Relaxed structures: TaPt

In TaPt, every Pt atom was replaced by Rh, Ir or Au. Each began in the structure of TaPt, and the atoms and the lattice relaxed within its symmetry.

TaPt (P4/mmm), relaxed in PBEsol+SOC (VASP):
{"group": "P4/mmm", "cell": {"a": 2.79, "c": 4.077}, "sites": [["Pt", "1d", 0.5, 0.5, 0.5], ["Ta", "1a", 0, 0, 0]]}

TaPt (P4/mmm), relaxed in MS2 (GPAW):
{"group": "P4/mmm", "cell": {"a": 2.784, "c": 4.079}, "sites": [["Pt", "1d", 0.5, 0.5, 0.5], ["Ta", "1a", 0, 0, 0]]}

TaRh (P4/mmm), relaxed in PBEsol+SOC (VASP):
{"group": "P4/mmm", "cell": {"a": 2.837, "c": 3.82}, "sites": [["Rh", "1d", 0.5, 0.5, 0.5], ["Ta", "1a", 0, 0, 0]]}

TaRh (P4/mmm), relaxed in rMS-RPBEl (VASP):
{"group": "P4/mmm", "cell": {"a": 2.848, "c": 3.834}, "sites": [["Rh", "1d", 0.5, 0.5, 0.5], ["Ta", "1a", 0, 0, 0]]}

TaRh (P4/mmm), relaxed in MS2 (GPAW):
{"group": "P4/mmm", "cell": {"a": 2.838, "c": 3.836}, "sites": [["Rh", "1d", 0.5, 0.5, 0.5], ["Ta", "1a", 0, 0, 0]]}

TaIr (P4/mmm), relaxed in PBEsol+SOC (VASP):
{"group": "P4/mmm", "cell": {"a": 2.853, "c": 3.844}, "sites": [["Ir", "1d", 0.5, 0.5, 0.5], ["Ta", "1a", 0, 0, 0]]}

TaIr (P4/mmm), relaxed in rMS-RPBEl (VASP):
{"group": "P4/mmm", "cell": {"a": 2.857, "c": 3.842}, "sites": [["Ir", "1d", 0.5, 0.5, 0.5], ["Ta", "1a", 0, 0, 0]]}

TaIr (P4/mmm), relaxed in MS2 (GPAW):
{"group": "P4/mmm", "cell": {"a": 2.848, "c": 3.836}, "sites": [["Ir", "1d", 0.5, 0.5, 0.5], ["Ta", "1a", 0, 0, 0]]}

TaAu (P4/mmm), relaxed in PBEsol+SOC (VASP):
{"group": "P4/mmm", "cell": {"a": 2.862, "c": 4.128}, "sites": [["Au", "1d", 0.5, 0.5, 0.5], ["Ta", "1a", 0, 0, 0]]}

TaAu (P4/mmm), relaxed in MS2 (GPAW):
{"group": "P4/mmm", "cell": {"a": 2.871, "c": 4.125}, "sites": [["Au", "1d", 0.5, 0.5, 0.5], ["Ta", "1a", 0, 0, 0]]}

TaAu (P4/mmm), held on the lattice of TaPt, relaxed in r2SCAN (our DFT code):
{"group": "P4/mmm", "cell": {"a": 2.803, "c": 4.103}, "sites": [["Au", "1d", 0.5, 0.5, 0.5], ["Ta", "1a", 0, 0, 0]]}

TaAu (P4/mmm), held on the lattice of TaPt, relaxed in PBEsol (our DFT code):
{"group": "P4/mmm", "cell": {"a": 2.79, "c": 4.078}, "sites": [["Au", "1d", 0.5, 0.5, 0.5], ["Ta", "1a", 0, 0, 0]]}

TaAu (P4/mmm), held on the lattice of TaPt, relaxed in PBEsol+SOC (VASP):
{"group": "P4/mmm", "cell": {"a": 2.79, "c": 4.077}, "sites": [["Au", "1d", 0.5, 0.5, 0.5], ["Ta", "1a", 0, 0, 0]]}

TaAu (P4/mmm), held on the lattice of TaPt, relaxed in rMS-RPBEl (VASP):
{"group": "P4/mmm", "cell": {"a": 2.792, "c": 4.087}, "sites": [["Au", "1d", 0.5, 0.5, 0.5], ["Ta", "1a", 0, 0, 0]]}

TaAu (P4/mmm), held on the lattice of TaPt, relaxed in MS2 (GPAW):
{"group": "P4/mmm", "cell": {"a": 2.784, "c": 4.079}, "sites": [["Au", "1d", 0.5, 0.5, 0.5], ["Ta", "1a", 0, 0, 0]]}
